Relaxed surfaces of Cu13Si2 (Cmcm)

Miller indices refer to the conventional cell with roughly a = 12.7 Å, b = 13.2 Å, c = 4.1 Å. A slab's termination, or an adsorbate's site, needn't be the most stable one. Unless it was free, the lattice is the bulk crystal's, which may come from another functional.

A (001) slab (78 Cu and 12 Si atoms), relaxed in r2SCAN:
90
Lattice="9.1541 0 0 -0.5076 9.14 0 0 0 24.4705" pbc="T T F"
Si 0.621 2.866 7.048
Si 5.82 8.361 7.048
Cu 1.402 0.445 7.104
Cu 8.094 1.003 7.055
Cu 5.622 1.603 7.055
Cu 3.089 2.243 7.095
Cu 7.358 3.437 7.055
Cu 4.878 4.046 7.094
Cu 2.365 4.654 7.078
Cu -0.099 5.258 7.093
Cu 6.578 5.932 7.095
Cu 4.13 6.521 7.078
Cu 1.63 7.118 7.068
Cu 8.28 7.715 7.104
Cu 3.391 8.947 7.093
Si 2.864 0.746 9.112
Cu 7 2.038 9.116
Cu 4.529 2.597 9.115
Cu 6.305 4.474 9.115
Cu 3.807 5.059 9.106
Cu 1.336 5.692 9.134
Si 8.061 6.239 9.112
Cu 3.038 7.49 9.134
Cu 0.555 8.135 9.126
Cu 5.315 0.148 9.167
Cu 0.34 1.431 9.161
Cu 2.054 3.212 9.16
Cu 8.794 3.825 9.167
Cu 5.553 6.911 9.16
Cu 7.236 8.721 9.161
Cu 1.411 0.416 11.195
Cu 8.09 1.007 11.208
Cu 5.625 1.637 11.199
Cu 3.112 2.241 11.193
Si 0.61 2.885 11.235
Cu 7.324 3.433 11.199
Cu 4.853 4.069 11.178
Cu 2.378 4.662 11.202
Cu -0.121 5.291 11.195
Cu 6.582 5.909 11.193
Cu 4.124 6.508 11.202
Cu 1.656 7.094 11.194
Cu 8.309 7.708 11.195
Si 5.8 8.371 11.235
Cu 3.357 8.968 11.195
Si 2.847 0.769 13.235
Si 8.036 6.255 13.235
Cu 5.29 0.172 13.276
Cu 0.337 1.432 13.276
Cu 6.991 2.046 13.276
Cu 4.523 2.632 13.269
Cu 2.065 3.231 13.277
Cu 8.768 3.849 13.276
Cu 6.269 4.478 13.269
Cu 3.794 5.071 13.293
Cu 1.323 5.707 13.272
Cu 5.535 6.899 13.277
Cu 3.021 7.503 13.272
Cu 0.557 8.133 13.262
Cu 7.235 8.724 13.276
Cu 1.41 0.419 15.309
Cu 8.092 1.005 15.344
Cu 5.609 1.65 15.336
Cu 3.093 2.229 15.31
Cu 7.31 3.448 15.336
Cu -0.147 5.315 15.303
Cu 6.592 5.928 15.31
Cu 8.307 7.709 15.309
Cu 3.331 8.992 15.303
Si 0.586 2.901 15.359
Cu 4.84 4.081 15.365
Cu 2.342 4.666 15.356
Cu 4.117 6.543 15.356
Cu 1.647 7.102 15.354
Si 5.783 8.394 15.359
Cu 5.255 0.193 17.378
Si 2.827 0.779 17.423
Cu 0.367 1.425 17.367
Cu 7.017 2.022 17.402
Cu 4.516 2.619 17.392
Cu 2.068 3.208 17.375
Cu 8.745 3.882 17.378
Cu 6.282 4.486 17.392
Cu 3.769 5.094 17.376
Cu 1.289 5.703 17.416
Si 8.025 6.274 17.423
Cu 5.558 6.897 17.375
Cu 3.024 7.537 17.416
Cu 0.552 8.137 17.416
Cu 7.244 8.695 17.367

A (001) slab with H2O added as an adsorbate (78 Cu, 2 H, 1 O and 12 Si atoms), relaxed in r2SCAN with the first 45 atoms held:
93
Lattice="9.1541 0 0 -0.5076 9.14 0 0 0 24.4705" pbc="T T F"
Cu 8.094 1.003 5.805
Cu 5.622 1.603 5.805
Cu 3.089 2.243 5.845
Si 0.621 2.866 5.798
Cu 7.358 3.437 5.805
Cu 4.878 4.046 5.844
Cu 2.365 4.654 5.828
Cu -0.099 5.258 5.843
Cu 6.578 5.932 5.845
Cu 4.13 6.521 5.828
Cu 1.63 7.118 5.818
Si 5.82 8.361 5.798
Cu 3.391 8.947 5.843
Cu 1.402 0.445 5.854
Cu 8.28 7.715 5.854
Cu 5.315 0.148 7.917
Si 2.864 0.746 7.862
Cu 0.34 1.431 7.911
Cu 7 2.038 7.866
Cu 4.529 2.597 7.865
Cu 2.054 3.212 7.91
Cu 8.794 3.825 7.917
Cu 6.305 4.474 7.865
Cu 3.807 5.059 7.856
Cu 1.336 5.692 7.884
Si 8.061 6.239 7.862
Cu 5.553 6.911 7.91
Cu 3.038 7.49 7.884
Cu 0.555 8.135 7.876
Cu 7.236 8.721 7.911
Cu 1.411 0.416 9.945
Cu 5.625 1.637 9.949
Cu 3.112 2.241 9.943
Cu 7.324 3.433 9.949
Cu 4.853 4.069 9.928
Cu -0.121 5.291 9.945
Cu 6.582 5.909 9.943
Cu 1.656 7.094 9.944
Cu 8.309 7.708 9.945
Cu 3.357 8.968 9.945
Cu 8.09 1.007 9.958
Si 0.61 2.885 9.985
Cu 2.378 4.662 9.952
Cu 4.124 6.508 9.952
Si 5.8 8.371 9.985
Cu 5.288 0.174 12.017
Si 2.843 0.764 11.981
Cu 0.339 1.434 12.023
Cu 6.993 2.045 12.023
Cu 4.524 2.639 12.023
Cu 2.067 3.236 12.033
Cu 8.766 3.851 12.018
Cu 6.263 4.477 12.024
Cu 3.793 5.072 12.048
Cu 1.326 5.704 12.027
Si 8.041 6.26 11.981
Cu 5.531 6.897 12.035
Cu 3.025 7.5 12.027
Cu 0.554 8.136 12.016
Cu 7.234 8.722 12.023
Cu -0.149 5.31 14.043
Cu 3.337 8.995 14.043
Cu 1.413 0.422 14.062
Cu 8.095 1.003 14.09
Cu 5.615 1.648 14.079
Cu 3.1 2.227 14.052
Si 0.585 2.902 14.091
Cu 7.313 3.443 14.08
Cu 4.831 4.09 14.15
Cu 2.362 4.671 14.133
Cu 6.596 5.922 14.055
Cu 4.114 6.523 14.135
Cu 1.645 7.104 14.094
Cu 8.305 7.706 14.061
Si 5.781 8.394 14.092
Cu 5.266 0.18 16.122
Cu 0.358 1.418 16.117
Cu 4.526 2.59 16.133
Cu 2.065 3.178 16.1
Cu 8.76 3.873 16.123
Cu 6.312 4.477 16.135
Cu 1.271 5.711 16.145
Cu 5.586 6.902 16.104
Cu 3.015 7.556 16.143
Cu 7.251 8.704 16.116
Si 2.829 0.777 16.174
Cu 7.021 2.019 16.151
Cu 3.772 5.091 16.231
Si 8.029 6.273 16.173
Cu 0.553 8.137 16.168
O 3.749 5.099 18.46
H 2.871 4.779 18.706
H 3.761 6.031 18.713

A (001) slab with NH3 added as an adsorbate (78 Cu, 3 H, 1 N and 12 Si atoms), relaxed in r2SCAN with the first 45 atoms held:
94
Lattice="9.1541 0 0 -0.5076 9.14 0 0 0 24.4705" pbc="T T F"
Cu 8.094 1.003 5.805
Cu 5.622 1.603 5.805
Cu 3.089 2.243 5.845
Si 0.621 2.866 5.798
Cu 7.358 3.437 5.805
Cu 4.878 4.046 5.844
Cu 2.365 4.654 5.828
Cu -0.099 5.258 5.843
Cu 6.578 5.932 5.845
Cu 4.13 6.521 5.828
Cu 1.63 7.118 5.818
Si 5.82 8.361 5.798
Cu 3.391 8.947 5.843
Cu 1.402 0.445 5.854
Cu 8.28 7.715 5.854
Cu 5.315 0.148 7.917
Si 2.864 0.746 7.862
Cu 0.34 1.431 7.911
Cu 7 2.038 7.866
Cu 4.529 2.597 7.865
Cu 2.054 3.212 7.91
Cu 8.794 3.825 7.917
Cu 6.305 4.474 7.865
Cu 3.807 5.059 7.856
Cu 1.336 5.692 7.884
Si 8.061 6.239 7.862
Cu 5.553 6.911 7.91
Cu 3.038 7.49 7.884
Cu 0.555 8.135 7.876
Cu 7.236 8.721 7.911
Cu 1.411 0.416 9.945
Cu 5.625 1.637 9.949
Cu 3.112 2.241 9.943
Cu 7.324 3.433 9.949
Cu 4.853 4.069 9.928
Cu -0.121 5.291 9.945
Cu 6.582 5.909 9.943
Cu 1.656 7.094 9.944
Cu 8.309 7.708 9.945
Cu 3.357 8.968 9.945
Cu 8.09 1.007 9.958
Si 0.61 2.885 9.985
Cu 2.378 4.662 9.952
Cu 4.124 6.508 9.952
Si 5.8 8.371 9.985
Cu 5.288 0.173 12.015
Si 2.842 0.765 11.98
Cu 0.34 1.434 12.023
Cu 6.994 2.044 12.02
Cu 4.524 2.64 12.023
Cu 2.068 3.239 12.037
Cu 8.767 3.85 12.015
Cu 6.261 4.476 12.023
Cu 1.326 5.703 12.03
Si 8.04 6.26 11.98
Cu 5.527 6.896 12.037
Cu 3.026 7.5 12.03
Cu 0.553 8.136 12.018
Cu 7.233 8.721 12.023
Cu 3.791 5.073 12.05
Cu -0.152 5.309 14.042
Cu 3.338 8.997 14.042
Cu 1.414 0.423 14.063
Cu 8.094 1.003 14.089
Cu 5.617 1.647 14.072
Cu 3.102 2.228 14.052
Si 0.587 2.904 14.09
Cu 7.313 3.44 14.073
Cu 6.593 5.919 14.051
Cu 1.643 7.105 14.094
Cu 8.302 7.705 14.063
Si 5.78 8.393 14.089
Cu 4.824 4.096 14.159
Cu 2.368 4.675 14.151
Cu 4.109 6.517 14.151
Cu 5.268 0.177 16.12
Cu 0.354 1.418 16.118
Cu 4.532 2.579 16.124
Cu 2.064 3.169 16.099
Cu 8.762 3.871 16.12
Cu 6.322 4.472 16.125
Cu 1.26 5.719 16.143
Cu 5.597 6.904 16.098
Cu 3.006 7.565 16.144
Cu 7.251 8.709 16.118
Si 2.828 0.78 16.173
Cu 7.02 2.019 16.153
Si 8.025 6.274 16.174
Cu 0.549 8.141 16.171
Cu 3.77 5.094 16.299
N 3.796 5.071 18.394
H 3.655 4.13 18.745
H 4.687 5.407 18.744
H 3.066 5.662 18.775
